Relaxed structures from a DFT study of the reaction PH2* → PH* + H* (decomposition of an adsorbed fragment; the group's H moves to a surface Si atom that is three or more bonds from its site, and its P atom bonds to a surface Si atom that is bonded to its site) at neighbouring atoms of two dimers in one row (Si-PH2 and Si-H) on otherwise clean Si(001)-2×1

They can include metastable forms and reference structures, such as a clean host or a free molecule. Learned potentials proposed many of the starting structures, and made any amorphous part.

A slab (H35PSi112), relaxed in r2SCAN+rVV10 with the first 64 atoms held:
148
Lattice="15.3748 0 0 0 15.3748 0 0 0 25" pbc="T T F"
H 1.922 0.789 6
H 5.766 0.789 6
H 9.609 0.789 6
H 13.453 0.789 6
H 1.922 3.055 6
H 5.766 3.055 6
H 9.609 3.055 6
H 13.453 3.055 6
H 1.922 4.633 6
H 5.766 4.633 6
H 9.609 4.633 6
H 13.453 4.633 6
H 1.922 6.899 6
H 5.766 6.899 6
H 9.609 6.899 6
H 13.453 6.899 6
H 1.922 8.476 6
H 5.766 8.476 6
H 9.609 8.476 6
H 13.453 8.476 6
H 1.922 10.742 6
H 5.766 10.742 6
H 9.609 10.742 6
H 13.453 10.742 6
H 1.922 12.32 6
H 5.766 12.32 6
H 9.609 12.32 6
H 13.453 12.32 6
H 1.922 14.586 6
H 5.766 14.586 6
H 9.609 14.586 6
H 13.453 14.586 6
Si 1.922 1.922 6.968
Si 5.766 1.922 6.968
Si 9.609 1.922 6.968
Si 13.453 1.922 6.968
Si 1.922 5.766 6.968
Si 5.766 5.766 6.968
Si 9.609 5.766 6.968
Si 13.453 5.766 6.968
Si 1.922 9.609 6.968
Si 5.766 9.609 6.968
Si 9.609 9.609 6.968
Si 13.453 9.609 6.968
Si 1.922 13.453 6.968
Si 5.766 13.453 6.968
Si 9.609 13.453 6.968
Si 13.453 13.453 6.968
Si 0 1.922 8.327
Si 3.844 1.922 8.327
Si 7.687 1.922 8.327
Si 11.531 1.922 8.327
Si 0 5.766 8.327
Si 3.844 5.766 8.327
Si 7.687 5.766 8.327
Si 11.531 5.766 8.327
Si 0 9.609 8.327
Si 3.844 9.609 8.327
Si 7.687 9.609 8.327
Si 11.531 9.609 8.327
Si 0 13.453 8.327
Si 3.844 13.453 8.327
Si 7.687 13.453 8.327
Si 11.531 13.453 8.327
Si 3.897 0 9.675
Si 7.673 0 9.688
Si 11.576 0 9.696
Si 15.349 0 9.687
Si 3.865 3.843 9.685
Si 7.636 3.844 9.681
Si 11.56 3.841 9.675
Si 15.32 3.841 9.676
Si 3.901 7.687 9.679
Si 7.671 7.687 9.69
Si 11.565 7.687 9.7
Si 15.349 7.687 9.687
Si 3.865 11.531 9.685
Si 7.635 11.531 9.681
Si 11.56 11.533 9.675
Si 15.319 11.533 9.676
Si 1.946 0 10.938
Si 1.895 3.843 10.94
Si 9.599 3.847 10.929
Si 1.947 7.687 10.939
Si 1.895 11.531 10.94
Si 9.599 11.529 10.928
Si 9.624 0 10.98
Si 9.614 7.686 10.992
Si 5.783 0 11.12
Si 13.472 0 11.148
Si 5.747 3.845 11.137
Si 13.438 3.835 11.128
Si 5.785 7.686 11.132
Si 13.467 7.687 11.142
Si 5.747 11.529 11.137
Si 13.438 11.54 11.129
Si 1.922 1.92 12.265
Si 9.637 1.946 12.275
Si 9.608 5.736 12.281
Si 1.923 5.765 12.266
Si 1.923 9.608 12.266
Si 9.608 9.637 12.28
Si 9.636 13.428 12.274
Si 1.922 13.454 12.265
Si 5.752 1.914 12.532
Si 5.759 5.766 12.544
Si 13.469 5.751 12.533
Si 5.758 9.608 12.543
Si 13.469 9.622 12.533
Si 5.75 13.462 12.532
Si 13.453 1.925 12.553
Si 13.453 13.451 12.553
Si 3.735 1.813 13.8
Si 11.423 1.874 13.805
Si 0.108 2.028 13.8
Si 7.785 1.966 13.767
Si 0.11 5.653 13.8
Si 7.795 5.724 13.78
Si 11.44 5.721 13.765
Si 3.737 5.877 13.801
Si 3.736 9.499 13.801
Si 0.11 9.719 13.8
Si 7.795 9.656 13.777
Si 11.439 9.658 13.764
Si 0.108 13.345 13.801
Si 7.784 13.414 13.766
Si 11.423 13.506 13.803
Si 3.734 13.565 13.801
Si 0.992 0 14.536
Si 8.763 0.003 14.529
Si 2.857 3.846 14.534
Si 0.987 7.686 14.533
Si 2.857 11.531 14.533
Si 10.805 7.688 14.842
Si 8.445 7.689 14.851
Si 8.433 3.839 15.033
Si 10.823 3.818 14.966
Si 8.433 11.54 15.029
Si 10.822 11.562 14.962
Si 10.965 0.001 15.19
Si 3.217 0.002 15.264
Si 0.635 3.841 15.259
Si 3.211 7.688 15.264
Si 0.634 11.532 15.26
H 7.875 3.811 16.414
H 7.879 11.56 16.413
P 9.632 7.574 16.801
H 9.637 8.988 16.989
